Relaxed point defects in TiHf11O12N8 (Pmm2)

Each is one defect in a periodic cell, named by the atoms that it adds and removes. Nearby atoms may have rearranged, and its site needn't be the most stable one. Unless it was free, the lattice is the bulk crystal's, which may come from another functional.

One N vacancy (Hf33N23O36Ti3, net moment 1 μB), relaxed in r2SCAN:
95
Lattice="0 0 -10.4389 0 -10.4662 0 -12.0842 -10.4662 -10.4389" pbc="T T T"
N -10.078 -17.625 -18.775
N -10.07 -13.765 -18.767
O -9.981 -10.467 -18.324
Hf -10.089 -15.698 -17.666
Hf -10.076 -18.991 -17.173
Hf -10.062 -12.406 -17.16
O -10.12 -17.148 -16.142
O -10.066 -14.247 -16.138
O -10.074 -11.837 -15.212
O -6.042 -11.839 -15.208
O -10.091 -9.089 -15.228
O -6.042 -9.088 -15.217
Hf -10.031 -17.649 -14.135
Hf -6.042 -13.752 -14.117
Hf -10.083 -13.744 -14.131
Hf -6.042 -7.174 -14.13
Hf -10.079 -10.459 -13.651
Hf -6.042 -10.459 -13.639
N -8.074 -7.115 -13.581
N -4.01 -7.115 -13.581
N -8.067 -13.832 -13.546
N -4.018 -13.832 -13.546
N -10.121 -15.74 -13.21
N -6.042 -5.244 -13.161
O -8.066 -10.441 -13.018
O -4.018 -10.441 -13.018
N -10.112 -19.108 -12.509
Hf -8.067 -15.695 -12.489
N -10.068 -12.22 -12.468
N -6.042 -12.228 -12.469
N -6.042 -8.675 -12.46
Hf -4.017 -5.229 -12.489
Hf -8.063 -12.467 -11.938
Hf -4.022 -12.467 -11.938
Hf -8.066 -8.463 -11.944
Hf -4.019 -8.463 -11.944
O -8.072 -17.122 -10.879
O -8.071 -14.284 -10.871
O -4.012 -6.655 -10.879
O -4.013 -3.818 -10.871
O -8.057 -11.806 -9.865
O -4.027 -11.806 -9.865
O -8.078 -9.133 -9.875
O -4.007 -9.133 -9.875
O 0 -9.053 -9.916
O 0 -1.359 -9.895
Hf 0 -7.142 -8.98
Hf -8.057 -13.807 -8.935
Hf -4.027 -13.807 -8.935
Hf -8.061 -7.12 -8.937
Hf -4.023 -7.12 -8.937
Hf 0 -3.322 -8.938
Ti -8.076 -10.462 -8.61
Ti -4.009 -10.462 -8.61
Ti 0 -0.039 -8.571
N -6.042 -13.779 -8.33
N -6.042 -7.153 -8.34
N -2.006 -7.159 -8.336
N -2.014 -3.298 -8.328
N -8.062 -15.7 -7.955
N -4.022 -5.234 -7.955
N 0 -5.225 -7.969
O -6.042 -10.459 -7.892
O -2.103 -10.467 -7.885
Hf -6.042 -15.697 -7.226
O -8.044 -12.157 -7.218
O -4.04 -12.157 -7.218
O -8.051 -8.76 -7.224
O -4.033 -8.76 -7.224
O 0 -8.834 -7.215
Hf -1.996 -5.232 -7.227
O 0 -1.685 -7.189
Hf -6.042 -12.413 -6.713
Hf -6.042 -8.518 -6.724
Hf -2.008 -8.525 -6.734
Hf -2.022 -1.94 -6.721
O -6.042 -14.253 -5.692
O -6.042 -6.676 -5.699
O -1.964 -6.681 -5.703
O -2.018 -3.781 -5.699
O -2.01 -11.837 -4.773
O -1.993 -9.089 -4.789
Hf -2.053 -7.183 -3.696
Hf -2.002 -3.277 -3.692
Hf -2.005 -10.459 -3.212
N 0 -3.337 -3.102
N -1.963 -5.274 -2.771
O 0 -10.458 -2.561
N -1.972 -8.642 -2.07
Hf 0 -5.189 -2.015
N -2.016 -1.754 -2.03
Hf 0 -1.978 -1.486
Hf 0 -8.514 -1.423
O 0 -6.626 -0.47
O 0 -3.818 -0.428
